Relaxed point defects in Sr2GeO4 (Pna21)

Each is one defect in a periodic cell, named by the atoms that it adds and removes. Nearby atoms may have rearranged, and its site needn't be the most stable one. Unless it was free, the lattice is the bulk crystal's, which may come from another functional.

One interstitial Ag atom (AgGe16O64Sr32, charge +1), loosely relaxed in r2SCAN:
113
Lattice="0 5.8771 -9.9356 0 -5.8771 -9.9356 -14.3065 0 0" pbc="T T T"
O -11.463 0.789 -18.485
O -6.723 0.153 -17.705
O -0.094 -0.262 -17.233
Sr -8.991 1.346 -17.153
O -3.601 -0.021 -16.284
Sr -12.594 1.178 -16.214
Sr -5.372 1.763 -16.176
O -10.095 -0.245 -15.676
Ge -10.968 -1.679 -15.029
Sr -7.798 -1.535 -14.988
Ge -3.797 -1.261 -15.034
Sr -0.651 -1.318 -14.904
O -0.632 1.241 -14.852
O -7.765 1.635 -14.891
O -5.422 -1.865 -14.71
O -12.563 -1.015 -14.69
O -5.172 0.959 -13.774
O -12.344 1.977 -13.773
O -10.042 -2.047 -13.536
O -2.888 -0.847 -13.542
Sr -10.1 1.104 -13.547
O -10.027 3.668 -13.546
Ge -6.85 1.305 -13.388
Ge -14.012 1.602 -13.372
Sr -2.895 1.722 -13.448
O -0.465 -2.802 -12.66
O -7.6 -0.172 -12.721
O -0.442 3.08 -12.681
O -7.065 2.633 -12.257
Sr -12.507 -1.591 -12.175
Sr -5.292 -1.319 -12.201
O -14.238 0.277 -12.237
Sr -12.474 4.263 -12.182
Sr -5.309 4.553 -12.154
O -7.008 -3.279 -12.121
O -3.55 -2.945 -11.269
Sr -8.865 -1.72 -11.254
O -10.721 -0.014 -11.302
O -3.526 2.943 -11.278
Sr -9.048 3.679 -11.278
Sr -1.718 4.694 -11.254
Sr -1.739 -1.16 -11.239
O -4.179 0.226 -10.662
O -11.53 -3.154 -10.58
O -11.33 2.691 -10.591
Ge -3.326 1.682 -10.052
Ge -10.645 -4.589 -10.045
Ge -3.341 -4.188 -10.026
Ge -10.527 1.177 -10.015
Sr -13.721 -4.569 -9.904
O -6.519 -1.441 -9.884
O -13.672 -1.206 -9.869
Sr -13.672 1.331 -9.925
Sr -6.464 1.548 -9.92
O -6.471 4.101 -9.907
O -13.663 4.593 -9.89
O -1.764 -4.889 -9.712
O -9.008 -3.925 -9.69
O -1.732 1.026 -9.691
O -8.88 1.738 -9.712
Sr -6.31 -3.922 -9.643
O -9.09 4.885 -8.968
O -1.946 -1.991 -8.827
O -9.152 -1.014 -8.774
O -1.957 3.862 -8.826
O -4.258 2.053 -8.562
O -4.164 -3.683 -8.497
Sr -11.445 -1.737 -8.481
Sr -4.172 -1.121 -8.483
O -11.45 0.804 -8.537
Sr -11.401 4.14 -8.482
Ge -7.427 4.536 -8.472
Sr -4.229 4.641 -8.519
Ge -0.294 -1.59 -8.396
Ge -7.465 -1.261 -8.372
Ge -0.298 4.261 -8.405
O -13.841 -3.066 -7.721
O -13.839 2.806 -7.701
O -6.764 0.166 -7.581
O -7.146 -2.708 -7.401
O -7.26 3.229 -7.302
Sr -1.829 -4.252 -7.189
O -0.098 -0.274 -7.244
Sr -8.985 1.357 -7.176
Sr -1.822 1.609 -7.196
O -10.757 -2.937 -6.339
O -3.584 -0.012 -6.31
Sr -12.6 1.174 -6.272
Sr -5.392 1.809 -6.282
O -10.769 2.924 -6.307
O -2.932 3.152 -5.664
O -2.876 -2.709 -5.594
O -9.979 -0.261 -5.613
Ge -10.916 -1.698 -5.082
Ge -3.777 -1.252 -5.057
Sr -7.778 -1.668 -4.991
Sr -0.634 -1.298 -4.929
O -0.62 1.276 -4.909
O -7.791 1.827 -4.879
O -5.39 -1.895 -4.751
O -12.512 -1.024 -4.75
O -5.143 1.022 -3.888
O -12.346 2.022 -3.85
O -2.887 -0.795 -3.566
Sr -10.086 1.252 -3.628
Ge -6.794 1.404 -3.472
Sr -2.877 1.763 -3.533
Ge -14.001 1.62 -3.421
O -7.518 -0.192 -2.962
O -14.205 0.262 -2.316
O -10.703 0.046 -1.387
Ag -8.186 0.403 -1.055
O -4.33 0.282 -0.593

One interstitial Ag atom (AgGe16O64Sr32, charge +3), loosely relaxed in r2SCAN:
113
Lattice="0 5.8771 -9.9356 0 -5.8771 -9.9356 -14.3065 0 0" pbc="T T T"
O -10.997 0.552 -18.179
O -6.761 0.432 -17.882
Ag -9.656 -0.714 -17.252
O -0.142 -0.349 -17.168
Sr -1.832 1.598 -17.147
O -3.604 -0.032 -16.34
Sr -12.627 1.148 -16.195
Sr -5.331 1.816 -16.242
O -10.154 -0.357 -15.385
Ge -3.824 -1.285 -15.112
O -5.47 -1.87 -14.867
O -0.664 1.257 -14.863
O -7.846 1.792 -14.919
Ge -11.151 -1.895 -14.825
Sr -0.699 -1.305 -14.837
Sr -7.856 -1.648 -14.554
O -12.622 -1.005 -14.522
O -5.253 0.959 -13.821
O -12.387 2.001 -13.82
O -2.963 -0.872 -13.586
Sr -2.957 1.71 -13.473
O -10.103 -2.241 -13.418
Sr -10.146 1.252 -13.443
Ge -6.903 1.421 -13.444
Ge -14.038 1.58 -13.381
O -0.425 -2.852 -12.605
O -7.67 0.016 -12.632
O -0.447 3.033 -12.627
O -7.088 -3.05 -12.372
O -7.068 2.802 -12.355
Sr -5.269 -1.254 -12.281
O -14.26 0.211 -12.29
Sr -12.503 4.26 -12.248
Sr -12.521 -1.653 -12.044
Sr -8.946 4.004 -11.382
O -3.587 -2.957 -11.313
Sr -1.791 -1.182 -11.266
O -3.547 2.94 -11.291
Sr -1.721 4.685 -11.31
Sr -8.862 -1.732 -11.166
O -10.732 -0.115 -11.245
O -11.305 2.63 -10.861
O -4.189 0.229 -10.715
O -11.534 -3.357 -10.248
Ge -3.382 -4.193 -10.054
Sr -6.41 -4.061 -10.059
Ge -10.489 1.216 -10.117
Sr -6.465 1.506 -10.147
Ge -3.337 1.672 -10.066
Ge -10.437 -4.731 -9.955
Sr -13.782 -4.536 -10.046
Sr -13.753 1.257 -10.044
O -6.545 -1.454 -9.931
O -13.678 -1.24 -9.875
O -13.684 4.68 -9.888
O -8.85 -3.996 -9.799
O -8.871 1.814 -9.782
O -1.821 -4.945 -9.727
O -1.765 0.953 -9.713
O -6.367 3.968 -9.675
O -9.045 4.919 -9.165
O -1.948 -2.068 -8.873
O -1.947 3.785 -8.917
Sr -11.713 3.745 -8.742
O -4.261 -3.689 -8.58
O -9.117 -1.15 -8.626
O -11.428 0.992 -8.605
O -4.236 2.052 -8.567
Sr -4.11 4.656 -8.582
Sr -11.5 -1.622 -8.467
Sr -4.174 -1.179 -8.543
Ge -7.346 4.754 -8.486
Ge -0.309 -1.661 -8.41
Ge -7.369 -1.09 -8.391
Ge -0.344 4.26 -8.427
O -13.84 2.759 -7.851
O -13.833 -3.147 -7.783
O -6.801 0.49 -7.829
Sr -8.786 -3.777 -7.256
O -0.089 -0.348 -7.259
O -6.89 -2.308 -7.207
Sr -9.052 1.416 -7.195
Sr -1.828 1.568 -7.233
O -8.002 3.873 -7.042
O -10.908 3.045 -6.376
O -10.863 -2.883 -6.35
O -3.631 -0.033 -6.34
Sr -12.622 1.139 -6.31
Sr -5.349 1.768 -6.281
O -10.088 -0.165 -5.684
O -2.947 3.121 -5.697
O -2.901 -2.73 -5.642
Ge -10.967 -1.617 -5.12
Ge -3.77 -1.27 -5.079
O -0.582 1.339 -4.978
Sr -0.647 -1.314 -4.935
O -7.777 1.64 -4.949
Sr -7.703 -1.469 -4.845
O -12.561 -0.967 -4.752
O -5.355 -1.907 -4.666
O -12.295 2.1 -3.93
O -5.183 0.997 -3.836
O -10.05 -2.039 -3.64
O -2.85 -0.789 -3.612
Sr -10.053 1.089 -3.473
Ge -13.966 1.636 -3.49
Sr -2.887 1.749 -3.542
Ge -6.843 1.39 -3.442
O -7.602 -0.029 -2.649
O -14.179 0.256 -2.417
Sr -5.277 -1.292 -2.234
O -10.757 -0.038 -1.282
O -4.355 0.275 -0.661

One interstitial Ag atom (AgGe16O64Sr32, charge -1), loosely relaxed in r2SCAN:
113
Lattice="0 5.8771 -9.9356 0 -5.8771 -9.9356 -14.3065 0 0" pbc="T T T"
O -11.374 0.664 -18.481
O -6.676 0.209 -17.817
O -0.035 -0.11 -17.495
Sr -9.035 1.051 -17.168
O -3.591 -0.103 -16.304
Sr -12.586 1.159 -16.301
Sr -5.335 1.681 -16.246
O -10.013 -0.188 -15.411
Ge -10.944 -1.66 -15.005
Sr -0.63 -1.402 -14.982
Ge -3.788 -1.314 -15.019
O -0.638 1.263 -14.99
O -7.681 1.651 -15.009
O -5.388 -1.964 -14.652
Sr -7.826 -1.721 -14.711
O -12.567 -1.033 -14.735
O -12.371 2.005 -13.914
O -5.222 0.819 -13.732
O -2.871 -0.801 -13.574
O -10.093 -2.222 -13.518
Ge -14.023 1.558 -13.499
Sr -2.991 1.764 -13.512
Ge -6.884 1.297 -13.447
Sr -10.147 1.332 -13.332
O -0.515 -2.863 -12.754
O -0.436 2.97 -12.664
O -7.66 -0.096 -12.63
O -14.244 0.181 -12.425
O -7.215 2.701 -12.42
O -7.083 -3.158 -12.316
Sr -12.512 -1.691 -12.245
Sr -5.311 -1.34 -12.173
Sr -12.458 4.225 -12.204
Sr -5.319 4.476 -12.055
O -3.585 -3.019 -11.391
Sr -1.761 -1.214 -11.35
O -10.889 -0.006 -11.416
O -3.541 2.882 -11.294
Sr -1.724 4.642 -11.282
Sr -8.942 4.085 -11.23
Sr -8.95 -1.723 -11.138
O -11.142 2.619 -10.952
O -4.224 0.188 -10.639
O -11.525 -3.193 -10.511
Sr -13.673 1.415 -10.263
Ge -3.347 -4.245 -10.132
Sr -6.604 1.49 -10.08
Ge -3.351 1.633 -10.054
Ge -10.552 -4.62 -10.028
Sr -6.512 -4.219 -10
O -13.809 -1.16 -9.998
Ge -10.439 1.102 -10.035
O -13.608 4.206 -9.854
O -1.731 -4.873 -9.845
Sr -13.643 -4.715 -9.838
O -6.544 -1.68 -9.795
O -6.473 4.018 -9.828
O -8.941 -3.962 -9.725
O -1.722 1.018 -9.748
O -8.945 2.082 -9.674
O -9.64 -0.402 -9.181
O -1.996 -2.058 -8.922
O -1.965 3.914 -8.855
O -9.069 4.921 -8.814
Sr -11.747 -1.474 -8.684
O -11.723 1.206 -8.714
Sr -11.297 3.89 -8.669
O -4.213 -3.85 -8.627
Ge -0.372 -1.598 -8.496
Sr -4.158 -1.229 -8.475
O -4.194 2.07 -8.541
Sr -4.228 4.631 -8.548
Ge -0.309 4.23 -8.371
Ge -7.407 4.517 -8.398
Ge -7.087 -1.3 -8.097
O -6.724 0.458 -7.924
O -13.876 -3.063 -7.849
Sr -1.858 -4.293 -7.312
Ag -9.201 -1.874 -7.329
O -0.113 -0.319 -7.31
Sr -8.96 1.407 -7.248
Sr -1.856 1.564 -7.207
O -14.101 2.981 -7.23
O -7.257 3.356 -7.089
O -5.888 -1.977 -6.952
O -10.992 -2.786 -6.487
O -10.758 3.021 -6.359
Sr -12.636 1.234 -6.301
Sr -5.42 1.757 -6.312
O -3.601 -0.021 -6.215
O -10.384 -0.07 -5.833
O -2.872 -2.736 -5.74
O -2.912 3.103 -5.638
Ge -11.065 -1.582 -5.154
Ge -3.797 -1.353 -5.059
Sr -0.681 -1.403 -5.027
O -0.681 1.097 -4.867
O -7.846 1.537 -4.884
Sr -7.517 -1.681 -4.76
O -12.658 -1.029 -4.683
O -5.18 -2.216 -4.374
O -5.248 0.826 -3.892
O -10.013 -1.966 -3.764
O -12.397 1.946 -3.844
O -2.808 -0.915 -3.603
Sr -10.124 1.142 -3.582
Sr -2.941 1.614 -3.611
Ge -6.871 1.295 -3.407
Ge -14.047 1.513 -3.409
O -7.562 -0.122 -2.574
O -14.167 0.223 -2.209
O -10.73 0.029 -1.364
O -4.24 0.171 -0.722

One interstitial Ag atom (AgGe16O64Sr32, atomic moments summing to 0.8 μB), loosely relaxed in r2SCAN:
113
Lattice="0 5.8771 -9.9356 0 -5.8771 -9.9356 -14.3065 0 0" pbc="T T T"
O -11.444 0.805 -18.494
O -6.681 0.162 -17.691
O -0.082 -0.284 -17.256
Sr -8.979 1.335 -17.112
O -3.592 -0.013 -16.277
Sr -12.573 1.172 -16.251
Sr -5.363 1.777 -16.162
O -10.055 -0.239 -15.611
Ge -10.97 -1.676 -15.044
Ge -3.791 -1.257 -15.032
Sr -7.808 -1.576 -14.942
Sr -0.637 -1.344 -14.925
O -0.632 1.206 -14.881
O -7.746 1.683 -14.866
O -5.417 -1.855 -14.704
O -12.558 -0.994 -14.702
O -5.166 0.962 -13.758
O -12.357 1.974 -13.789
O -10.018 3.682 -13.555
O -10.07 -2.096 -13.545
O -2.875 -0.852 -13.545
Sr -10.1 1.13 -13.508
Sr -2.88 1.716 -13.459
Ge -6.845 1.31 -13.369
Ge -14.023 1.578 -13.399
O -0.486 -2.811 -12.685
O -7.598 -0.181 -12.732
O -0.495 3.045 -12.727
Sr -12.502 -1.611 -12.184
Sr -5.275 -1.318 -12.194
O -14.23 0.264 -12.25
O -7.062 2.606 -12.203
Sr -12.517 4.197 -12.198
O -6.921 -3.277 -12.116
Sr -5.3 4.523 -12.13
O -3.534 -2.953 -11.279
Sr -8.845 -1.753 -11.262
O -10.669 -0.045 -11.282
O -3.519 2.921 -11.288
Sr -9.031 3.774 -11.271
Sr -1.724 4.681 -11.254
Sr -1.721 -1.172 -11.233
O -11.605 -3.24 -10.666
O -4.162 0.207 -10.645
O -11.337 2.64 -10.64
Ge -10.561 -4.575 -10.066
Ge -3.316 1.673 -10.052
Ge -3.331 -4.196 -10.036
Ge -10.49 1.173 -10.007
Sr -13.643 -4.645 -9.936
O -6.506 -1.465 -9.875
O -13.655 -1.214 -9.882
Sr -13.64 1.31 -9.926
Sr -6.474 1.559 -9.893
O -6.446 4.095 -9.874
O -13.704 4.511 -9.915
O -1.742 -4.877 -9.736
O -1.712 1.039 -9.705
O -8.891 1.856 -9.682
Sr -6.348 -3.963 -9.629
O -9.192 -3.507 -9.363
O -9.059 4.936 -8.931
O -1.927 -1.98 -8.82
O -9.091 -0.788 -8.769
O -1.983 3.867 -8.818
Sr -11.295 -1.835 -8.569
O -11.443 0.777 -8.553
O -4.249 2.049 -8.564
Sr -11.381 4.188 -8.59
O -4.167 -3.692 -8.513
Sr -4.169 -1.139 -8.476
Ge -7.407 4.55 -8.451
Sr -4.234 4.647 -8.504
Ge -0.257 -1.61 -8.405
Ge -7.447 -1.237 -8.365
Ge -0.314 4.23 -8.408
O -13.836 -3.098 -7.737
O -13.881 2.773 -7.691
O -6.701 0.175 -7.575
O -7.133 -2.666 -7.365
O -7.246 3.246 -7.273
Sr -1.81 -4.256 -7.216
O -0.094 -0.294 -7.245
Sr -8.976 1.371 -7.162
Sr -1.829 1.584 -7.204
O -10.79 2.966 -6.364
O -10.755 -2.926 -6.338
O -3.58 -0.025 -6.305
Sr -12.587 1.156 -6.317
Sr -5.375 1.814 -6.274
O -2.942 3.152 -5.677
O -2.887 -2.721 -5.607
O -9.989 -0.246 -5.616
Ge -10.918 -1.687 -5.088
Ge -3.778 -1.262 -5.051
Sr -7.768 -1.623 -4.986
Sr -0.635 -1.288 -4.936
O -0.664 1.267 -4.933
O -7.797 1.785 -4.844
O -5.385 -1.907 -4.729
O -12.511 -1.013 -4.741
O -5.129 1.011 -3.912
O -12.407 2.046 -3.924
O -2.882 -0.809 -3.565
Sr -10.218 1.223 -3.592
Sr -2.881 1.756 -3.538
Ge -6.777 1.371 -3.45
Ge -14.037 1.607 -3.45
O -7.442 -0.227 -2.893
O -14.247 0.233 -2.368
O -10.977 -0.087 -1.3
Ag -8.448 0.635 -1.155
O -4.317 0.269 -0.596

One interstitial Ag atom (AgGe16O64Sr32, charge +2, atomic moments summing to 0.9 μB), loosely relaxed in r2SCAN:
113
Lattice="0 5.8771 -9.9356 0 -5.8771 -9.9356 -14.3065 0 0" pbc="T T T"
O -11.474 0.747 -18.492
O -6.735 0.142 -17.667
O -0.11 -0.252 -17.23
Sr -8.993 1.352 -17.133
O -3.613 -0.03 -16.263
Sr -12.61 1.182 -16.22
Sr -5.347 1.772 -16.143
O -10.089 -0.256 -15.698
Ge -10.971 -1.67 -15.024
Sr -7.799 -1.509 -15.034
Ge -3.819 -1.273 -15.018
Sr -0.657 -1.303 -14.9
O -7.761 1.608 -14.872
O -0.637 1.26 -14.849
O -5.436 -1.905 -14.672
O -12.557 -0.986 -14.684
O -5.16 0.927 -13.772
O -12.346 2.002 -13.787
Sr -10.118 1.118 -13.558
O -10.014 3.677 -13.558
O -10.037 -2.035 -13.533
O -2.898 -0.873 -13.532
Ge -6.837 1.268 -13.375
Ge -14.008 1.617 -13.374
Sr -2.883 1.703 -13.442
O -0.484 -2.797 -12.651
O -7.57 -0.228 -12.725
O -0.418 3.097 -12.671
Sr -12.527 -1.573 -12.169
Sr -5.269 -1.324 -12.172
O -14.246 0.289 -12.244
O -7.032 2.587 -12.234
Sr -12.461 4.274 -12.189
Sr -5.269 4.515 -12.131
O -7.112 -3.504 -12.017
O -3.555 -2.955 -11.264
Sr -8.892 -1.673 -11.256
O -10.732 0.013 -11.314
O -3.499 2.93 -11.277
Sr -8.98 3.71 -11.306
Sr -1.697 4.69 -11.256
Sr -1.739 -1.159 -11.235
O -4.183 0.224 -10.656
O -11.299 2.74 -10.621
O -11.551 -3.126 -10.539
Ge -10.698 -4.572 -10.031
Ge -3.346 -4.195 -10.02
Ge -10.525 1.221 -10.044
Ge -3.316 1.673 -10.047
Sr -13.766 -4.554 -9.879
O -6.512 -1.502 -9.889
O -13.674 -1.177 -9.863
Sr -13.688 1.356 -9.939
Sr -6.452 1.551 -9.912
O -6.446 4.112 -9.913
O -13.634 4.603 -9.879
O -1.785 -4.921 -9.703
O -9.019 -3.94 -9.702
O -1.734 1 -9.674
O -8.87 1.751 -9.733
Sr -6.281 -3.987 -9.541
O -9.043 4.962 -9.085
O -1.938 -2.01 -8.833
O -9.148 -1.055 -8.79
O -1.93 3.842 -8.839
O -11.436 0.863 -8.552
O -4.251 2.055 -8.56
O -4.146 -3.683 -8.476
Sr -11.466 -1.675 -8.453
Sr -4.152 -1.125 -8.475
Sr -11.378 4.107 -8.479
Ge -7.416 4.546 -8.494
Sr -4.183 4.635 -8.507
Ge -0.295 -1.58 -8.395
Ge -7.457 -1.285 -8.381
Ge -0.283 4.27 -8.403
O -13.835 -3.053 -7.72
O -13.826 2.819 -7.692
O -6.765 0.147 -7.594
O -7.148 -2.725 -7.39
O -7.305 3.229 -7.328
Sr -1.835 -4.245 -7.181
O -0.1 -0.272 -7.235
Sr -8.992 1.335 -7.214
Sr -1.819 1.612 -7.19
O -10.762 -2.948 -6.343
O -3.59 -0.012 -6.3
Sr -12.628 1.191 -6.279
Sr -5.383 1.808 -6.304
O -10.756 2.907 -6.274
O -9.966 -0.285 -5.66
O -2.961 3.146 -5.675
O -2.901 -2.716 -5.585
Ge -10.915 -1.702 -5.091
Sr -7.786 -1.708 -5.021
Ge -3.782 -1.25 -5.046
Sr -0.627 -1.301 -4.932
O -0.635 1.269 -4.893
O -7.793 1.81 -4.871
O -5.401 -1.883 -4.73
O -12.492 -0.989 -4.745
O -5.144 0.992 -3.878
O -12.374 2.068 -3.86
Sr -10.145 1.288 -3.744
O -2.884 -0.794 -3.558
Ge -6.796 1.325 -3.508
Sr -2.872 1.772 -3.539
Ge -14.014 1.63 -3.411
O -7.544 -0.251 -2.907
O -14.175 0.281 -2.291
O -10.601 0.122 -1.435
Ag -8.287 0.644 -1.2
O -4.366 0.29 -0.569

One interstitial C atom (CGe16O64Sr32, charge +2), loosely relaxed in r2SCAN:
113
Lattice="0 5.8771 -9.9356 0 -5.8771 -9.9356 -14.3065 0 0" pbc="T T T"
O -6.709 0.123 -17.674
Sr -1.698 1.173 -17.203
Sr -8.985 1.327 -17.175
O -14.193 -0.418 -17.146
O -3.642 -0.016 -16.275
Sr -5.46 1.739 -16.271
Sr -12.498 1.148 -16.199
O -10.03 -0.225 -15.608
Ge -10.897 -1.683 -15.03
Ge -3.761 -1.251 -15.013
Sr -7.764 -1.618 -14.911
O -7.779 1.658 -14.875
Sr -0.573 -1.338 -14.832
O -0.708 1.237 -14.846
O -5.353 -1.945 -14.696
O -12.483 -1.019 -14.635
O -5.178 0.974 -13.807
O -12.389 2.029 -13.812
O -9.948 -2.161 -13.581
Sr -2.959 1.897 -13.634
O -2.877 -0.77 -13.529
Sr -10.088 1.212 -13.511
O -10.008 3.749 -13.525
Ge -6.856 1.296 -13.395
Ge -14.045 1.618 -13.383
O -0.43 -2.785 -12.653
O -7.562 -0.197 -12.717
O -0.496 3.083 -12.694
O -6.854 -3.307 -12.303
O -14.196 0.267 -12.254
Sr -12.436 -1.585 -12.184
Sr -5.298 -1.315 -12.192
O -7.102 2.6 -12.235
Sr -12.456 4.25 -12.17
Sr -5.342 4.349 -12.061
O -3.498 -2.909 -11.302
Sr -8.867 -1.774 -11.296
Sr -1.749 -1.089 -11.309
O -10.672 0.018 -11.342
O -3.465 2.835 -11.342
Sr -8.902 4.087 -11.267
Sr -1.733 4.713 -11.236
O -11.418 -3.141 -10.621
O -11.437 2.696 -10.604
O -4.299 0.175 -10.532
Ge -10.505 -4.596 -10.083
Ge -3.375 -4.219 -10.115
Ge -10.53 1.245 -10.068
Sr -13.62 -4.493 -10.023
Sr -6.542 -4.303 -9.987
Ge -3.38 1.629 -10.047
O -6.576 -1.723 -9.926
O -13.989 -1.413 -9.882
Sr -13.669 1.228 -9.895
Sr -6.56 1.579 -9.939
O -6.519 4.183 -9.893
O -13.681 4.683 -9.925
O -8.903 -3.929 -9.773
O -1.707 -4.642 -9.738
O -8.936 1.919 -9.721
O -1.795 0.956 -9.641
O -9.139 -0.936 -8.857
O -9.12 4.968 -8.886
O -1.953 4.076 -8.756
O -4.369 -3.842 -8.691
O -11.387 -5.018 -8.583
O -11.439 0.738 -8.605
O -4.278 2.204 -8.608
Sr -11.33 -1.786 -8.487
Sr -4.469 -1.252 -8.478
Sr -11.379 4.181 -8.534
Sr -4.286 4.715 -8.538
Ge -7.496 -1.345 -8.438
Ge -0.23 4.233 -8.432
Ge -7.482 4.548 -8.431
Ge -0.206 -1.665 -8.223
O -2.06 -2.003 -7.995
O -6.688 0.123 -7.78
O -13.859 2.702 -7.843
O -13.82 -3.202 -7.737
O -7.233 -2.654 -7.291
O -14.22 -0.244 -7.28
O -7.303 3.216 -7.302
Sr -8.988 1.321 -7.238
Sr -1.818 1.611 -7.189
C -2.157 -2.096 -6.629
O -3.743 0.067 -6.379
Sr -5.441 1.91 -6.42
O -10.745 2.97 -6.369
O -10.74 -2.916 -6.316
O -3.209 -2.736 -6.26
Sr -12.512 1.219 -6.299
O -9.946 -0.248 -5.654
O -2.825 3.194 -5.613
Ge -10.893 -1.658 -5.078
Sr -7.8 -1.677 -4.964
O -0.565 1.394 -4.952
O -7.658 1.626 -4.971
Ge -4.189 -0.661 -4.85
Sr -0.524 -1.135 -4.774
O -5.365 -1.95 -4.692
O -12.444 -0.92 -4.709
O -5.057 0.807 -4.032
O -12.285 2.046 -3.821
O -2.867 -0.837 -3.689
Sr -10.042 1.177 -3.571
Ge -6.764 1.241 -3.501
Sr -2.752 1.871 -3.488
Ge -13.946 1.659 -3.445
O -7.457 -0.215 -2.772
O -14.261 0.263 -2.411
O -10.683 0.035 -1.396
O -4.108 0.153 -0.812

One interstitial C atom (CGe16O64Sr32, charge +4), loosely relaxed in r2SCAN:
113
Lattice="0 5.8771 -9.9356 0 -5.8771 -9.9356 -14.3065 0 0" pbc="T T T"
O -11.457 0.716 -18.563
O -5.845 0.713 -18.227
O -0.052 -0.348 -17.242
Sr -9.066 1.335 -17.149
Sr -1.794 1.397 -16.975
O -3.754 -0.012 -16.336
Sr -12.588 1.146 -16.25
Sr -5.408 1.921 -16.033
O -10.21 -0.229 -15.737
Ge -3.87 -1.242 -15.062
Ge -11.012 -1.661 -15.028
Sr -0.638 -1.435 -14.957
Sr -7.86 -1.576 -14.862
O -7.736 1.175 -14.914
O -0.638 1.181 -14.838
O -5.491 -1.812 -14.665
O -12.616 -1.035 -14.689
O -12.327 2.018 -13.839
O -5.129 1.146 -13.697
O -2.866 -0.847 -13.64
Sr -10.098 1.198 -13.56
O -10.082 -1.929 -13.509
Ge -6.842 1.285 -13.368
Ge -13.976 1.615 -13.405
Sr -2.849 1.746 -13.435
O -0.449 -2.776 -12.674
O -0.455 3.073 -12.729
O -7.346 -3.145 -12.455
O -7.292 2.772 -12.529
O -7.365 -0.053 -12.314
Sr -12.499 -1.571 -12.192
Sr -5.296 -1.54 -12.16
O -14.119 0.335 -12.212
Sr -12.483 4.314 -12.223
Sr -5.351 4.424 -12.156
Sr -9.044 4.16 -11.468
O -3.366 -2.981 -11.406
Sr -1.689 -1.003 -11.428
Sr -8.908 -1.642 -11.265
O -10.494 0.25 -11.257
O -3.576 2.922 -11.202
Sr -1.673 4.618 -11.239
O -4.17 0.119 -10.716
O -11.669 -3.14 -10.579
O -11.181 2.937 -10.607
Sr -7.214 -4.578 -10.335
Sr -6.507 1.251 -10.179
O -4.56 -5.391 -10.116
Ge -10.663 -4.52 -10.093
Ge -3.329 1.579 -10.082
Ge -10.395 1.471 -9.998
Sr -13.655 -4.684 -9.894
Ge -2.735 -3.615 -9.943
O -13.704 -1.179 -9.868
Sr -13.629 1.372 -9.943
O -6.417 3.81 -9.862
O -13.673 4.477 -9.91
O -6.474 -1.995 -9.813
O -1.709 0.974 -9.759
O -1.754 -4.999 -9.674
O -9.2 -3.651 -9.591
O -8.77 2.276 -9.465
O -2.022 -2.17 -9.063
C -4.858 -4.81 -9.009
O -8.839 5.165 -8.988
O -8.97 -0.76 -8.894
O -1.965 3.819 -8.801
Ge -7.768 3.807 -8.739
O -4.112 -3.779 -8.623
Sr -11.251 -1.654 -8.569
O -11.309 0.974 -8.563
Ge -0.301 -1.698 -8.455
O -4.225 1.781 -8.54
Ge -7.41 -1.441 -8.39
Sr -4.278 -0.951 -8.427
Sr -11.364 4.158 -8.41
Sr -4.266 4.244 -8.352
Ge -0.288 4.18 -8.409
O -14.006 -3.213 -7.797
O -6.553 0.043 -7.824
O -13.849 2.729 -7.687
O -0.32 -0.42 -7.266
Sr -1.825 1.576 -7.22
O -7.299 3.284 -7.152
O -7.405 -2.646 -7.102
Sr -8.956 1.197 -7.135
O -10.83 -2.925 -6.421
Sr -12.583 1.137 -6.268
O -3.55 0.014 -6.213
Sr -5.436 1.695 -6.227
O -10.701 2.89 -6.231
O -3.104 3.155 -5.807
O -3.025 -2.756 -5.668
O -10.182 -0.238 -5.708
Ge -11.039 -1.705 -5.152
Ge -3.811 -1.267 -5.026
O -7.739 1.341 -4.988
Sr -7.867 -1.551 -4.902
Sr -0.702 -1.287 -4.933
O -0.633 1.312 -4.92
O -12.634 -1.057 -4.793
O -5.478 -1.75 -4.742
O -12.354 2.01 -3.871
O -10.079 -2.125 -3.697
O -5.143 1.094 -3.681
Sr -10.096 1.339 -3.655
Sr -2.844 1.726 -3.645
O -2.945 -0.895 -3.502
Ge -6.855 1.316 -3.457
Ge -14.004 1.628 -3.418
O -7.496 -0.075 -2.519
O -14.244 0.271 -2.32
O -10.616 0.19 -1.485
